Relaxed crystal structures

BeB2CN4 (I-42m), relaxed in r2SCAN:
{"group": "I-42m", "cell": {"a": 3.669, "c": 7.103}, "sites": [["Be", "2a", 0, 0, 0], ["C", "2b", 0, 0, 0.5], ["B", "4d", 0, 0.5, 0.25], ["N", "8i", 0.2717, 0.2717, 0.1261]]}

Be2CON2 (Pmc21), relaxed in r2SCAN:
{"group": "Pmc2_1", "cell": {"a": 2.856, "b": 7.097, "c": 4.278}, "sites": [["Be", "2a", 0, 0.2881, 0], ["C", "2a", 0, 0.0853, 0.4989], ["N", "2a", 0, 0.0731, 0.1734], ["N", "2a", 0, 0.2609, 0.6116], ["Be", "2b", 0.5, 0.3872, 0.4824], ["O", "2b", 0.5, 0.3979, 0.1072]]}

Be4O2(CON2) (Amm2), relaxed in r2SCAN:
{"group": "Amm2", "cell": {"a": 2.79, "b": 11.686, "c": 4.402}, "sites": [["C", "2a", 0, 0, 0.494], ["O", "2a", 0, 0, 0.1878], ["N", "4d", 0, 0.1035, 0.6239], ["Be", "4d", 0, 0.1219, 0.0065], ["Be", "4e", 0.5, 0.1813, 0.4916], ["O", "4e", 0.5, 0.1887, 0.1195]]}

Be4CN4 (P-43m), relaxed in r2SCAN:
{"group": "P-43m", "cell": {"a": 3.84}, "sites": [["C", "1a", 0, 0, 0], ["Be", "1b", 0.5, 0.5, 0.5], ["Be", "3c", 0, 0.5, 0.5], ["N", "4e", 0.2397, 0.2397, 0.2397]]}

Be2CON2 (Pmn21), relaxed in r2SCAN:
{"group": "Pmn2_1", "cell": {"a": 2.855, "b": 14.199, "c": 4.275}, "sites": [["Be", "2a", 0, 0.3128, 0], ["C", "2a", 0, 0.2115, 0.498], ["N", "2a", 0, 0.2058, 0.1729], ["N", "2a", 0, 0.2994, 0.6116], ["Be", "2a", 0, 0.0248, 0.4977], ["C", "2a", 0, 0.1266, 0.9989], ["N", "2a", 0, 0.132, 0.6728], ["N", "2a", 0, 0.0397, 0.1144], ["Be", "2a", 0, 0.6372, 0.9823], ["O", "2a", 0, 0.6331, 0.6064], ["Be", "2a", 0, 0.5252, 0.4869], ["O", "2a", 0, 0.528, 0.1058]]}

Be2CON2 (P-4m2), relaxed in r2SCAN:
{"group": "P-4m2", "cell": {"a": 2.857, "c": 6.138}, "sites": [["O", "1a", 0, 0, 0], ["C", "1c", 0.5, 0.5, 0.5], ["Be", "2g", 0, 0.5, 0.1473], ["N", "2f", 0.5, 0.5, 0.3018]]}
